Relaxed structures: P63mc InN(11-20) on Fd-3m ZnGa2O4(100)

1 cell of InN(11-20) on 1 of ZnGa2O4(100), with [1-100] along [011]; the film is strained by +2.8% and −4.0% in the plane and +1.1% along its normal. The learned potential PET-MAD placed the film on the substrate, for up to three pairs of terminations. DFT then relaxed up to 6 Å on each side of the interface, with the rest of the substrate held and the rest of the film rigid, and the same atoms of each slab alone.

The strained slab of P63mc InN(11-20) alone (26 In and 26 N atoms), relaxed in r2SCAN+rVV10:
52
Lattice="5.8848 0 0 0 5.8848 0 0 0 34.56" pbc="T T F"
N 0.066 0.817 6.523
N 3.844 3.759 6.523
In 5.703 2.853 6.746
In 4.091 5.795 6.745
In 0.986 0.065 8.305
N 2.978 0.834 8.336
In 2.924 3.007 8.306
N 0.932 3.776 8.337
In 3.911 0.062 10.141
N 0.037 0.827 10.12
In 0 3.005 10.142
N 3.874 3.769 10.121
In 0.956 0.073 11.911
N 2.968 0.833 11.911
In 2.954 3.015 11.912
N 0.946 3.776 11.912
In 3.898 0.073 13.7
N 0.026 0.833 13.701
In 0.011 3.015 13.701
N 3.888 3.776 13.701
In 0.956 0.073 15.49
N 2.968 0.833 15.49
In 2.954 3.015 15.491
N 0.946 3.776 15.491
In 3.898 0.073 17.279
N 0.026 0.833 17.28
In 0.011 3.015 17.28
N 3.888 3.776 17.28
In 0.956 0.073 19.069
N 2.968 0.833 19.069
In 2.954 3.015 19.07
N 0.946 3.776 19.07
In 3.898 0.073 20.858
N 0.026 0.833 20.859
In 0.011 3.015 20.859
N 3.888 3.776 20.859
In 0.956 0.073 22.648
N 2.968 0.833 22.648
In 2.954 3.015 22.649
N 0.946 3.776 22.649
In 3.913 0.063 24.409
N 0.039 0.826 24.445
In 0 3.006 24.411
N 3.875 3.768 24.446
N 2.986 0.834 26.222
N 0.93 3.777 26.223
In 0.994 0.07 26.255
In 2.922 3.012 26.257
In 5.692 2.856 27.798
In 4.111 5.799 27.794
N 0.076 0.831 28.035
N 3.841 3.774 28.038

The interface (18 Ga, 26 In, 26 N, 36 O and 9 Zn atoms), relaxed in r2SCAN+rVV10:
115
Lattice="5.8848 0 0 0 5.8848 0 0 0 56" pbc="T T F"
O 1.43 2.676 7.165
O 4.224 3.878 7.185
Ga 5.842 3.439 7.528
Zn 2.922 2.997 8.221
O 5.827 1.24 9.323
O 0.058 4.543 9.274
O 2.95 1.308 9.447
Ga 1.42 0.058 9.526
O 2.896 4.616 9.529
Ga 4.431 5.833 9.471
Zn 0.006 2.873 10.452
O 4.273 5.873 11.431
O 1.605 0.027 11.459
Ga 2.963 1.48 11.484
Ga 2.927 4.418 11.502
O 1.61 2.937 11.581
O 4.279 2.945 11.578
Zn 5.872 0.001 12.567
O 2.942 1.605 13.479
O 2.942 4.279 13.479
Ga 1.471 2.942 13.574
Ga 4.414 2.942 13.574
O 0 1.605 13.669
O 0 4.279 13.669
Zn 2.942 0 14.614
O 1.337 2.942 15.559
O 4.548 2.942 15.559
O 1.337 0 15.749
O 4.548 0 15.749
Ga 0 1.471 15.654
Ga 0 4.414 15.654
Zn 2.942 2.942 16.695
O 0 1.337 17.64
O 0 4.548 17.64
Ga 1.471 0 17.735
Ga 4.414 0 17.735
O 2.942 1.337 17.83
O 2.942 4.548 17.83
Zn 0 2.942 18.775
O 1.605 0 19.721
O 4.279 0 19.721
Ga 2.942 1.471 19.815
Ga 2.942 4.414 19.815
O 1.605 2.942 19.91
O 4.279 2.942 19.91
Zn 5.883 0.012 20.812
O 2.948 1.594 21.819
O 2.958 4.29 21.812
O 0.016 1.619 21.927
Ga 4.396 2.921 21.898
Ga 1.494 2.965 21.905
O 5.854 4.276 21.908
Zn 3.073 5.88 23.002
Ga 5.853 4.441 23.817
Ga 0.089 1.472 23.855
O 1.267 2.99 23.855
O 4.587 2.928 23.952
O 4.728 0.064 24.057
O 1.373 5.819 24.108
Zn 3.596 2.758 25.7
Ga 1.89 5.709 25.946
O 2.023 1.651 26.141
O 3.39 4.685 26.101
N 4.699 2.033 27.255
N 0.753 4.955 27.28
In 0.787 2.785 27.399
In 4.666 5.775 27.357
In 3.748 2.796 29.068
N 3.742 4.981 29.149
In 1.735 5.742 29.131
N 1.737 2.034 29.177
N 4.658 2.049 30.898
In 0.783 2.808 30.929
N 0.793 4.984 30.908
In 4.671 5.758 30.918
N 1.722 2.04 32.699
In 3.73 2.801 32.699
N 3.744 4.983 32.698
In 1.732 5.743 32.698
N 4.664 2.04 34.488
In 0.788 2.801 34.488
N 0.802 4.983 34.488
In 4.675 5.743 34.487
N 1.722 2.04 36.278
In 3.73 2.801 36.278
N 3.744 4.983 36.277
In 1.732 5.743 36.277
N 4.664 2.04 38.067
In 0.788 2.801 38.067
N 0.802 4.983 38.067
In 4.675 5.743 38.066
N 1.722 2.04 39.857
In 3.73 2.801 39.857
N 3.744 4.983 39.856
In 1.732 5.743 39.856
N 4.664 2.04 41.646
In 0.788 2.801 41.646
N 0.802 4.983 41.646
In 4.675 5.743 41.645
N 1.722 2.04 43.436
In 3.73 2.801 43.436
N 3.744 4.983 43.435
In 1.732 5.743 43.435
N 4.651 2.048 45.233
In 0.776 2.81 45.198
N 0.815 4.991 45.232
In 4.69 5.753 45.196
N 1.707 2.039 47.01
In 3.699 2.804 47.044
N 3.762 4.982 47.009
In 1.77 5.746 47.041
In 4.887 0.017 48.581
In 0.584 2.96 48.585
N 4.618 2.042 48.825
N 0.852 4.985 48.822
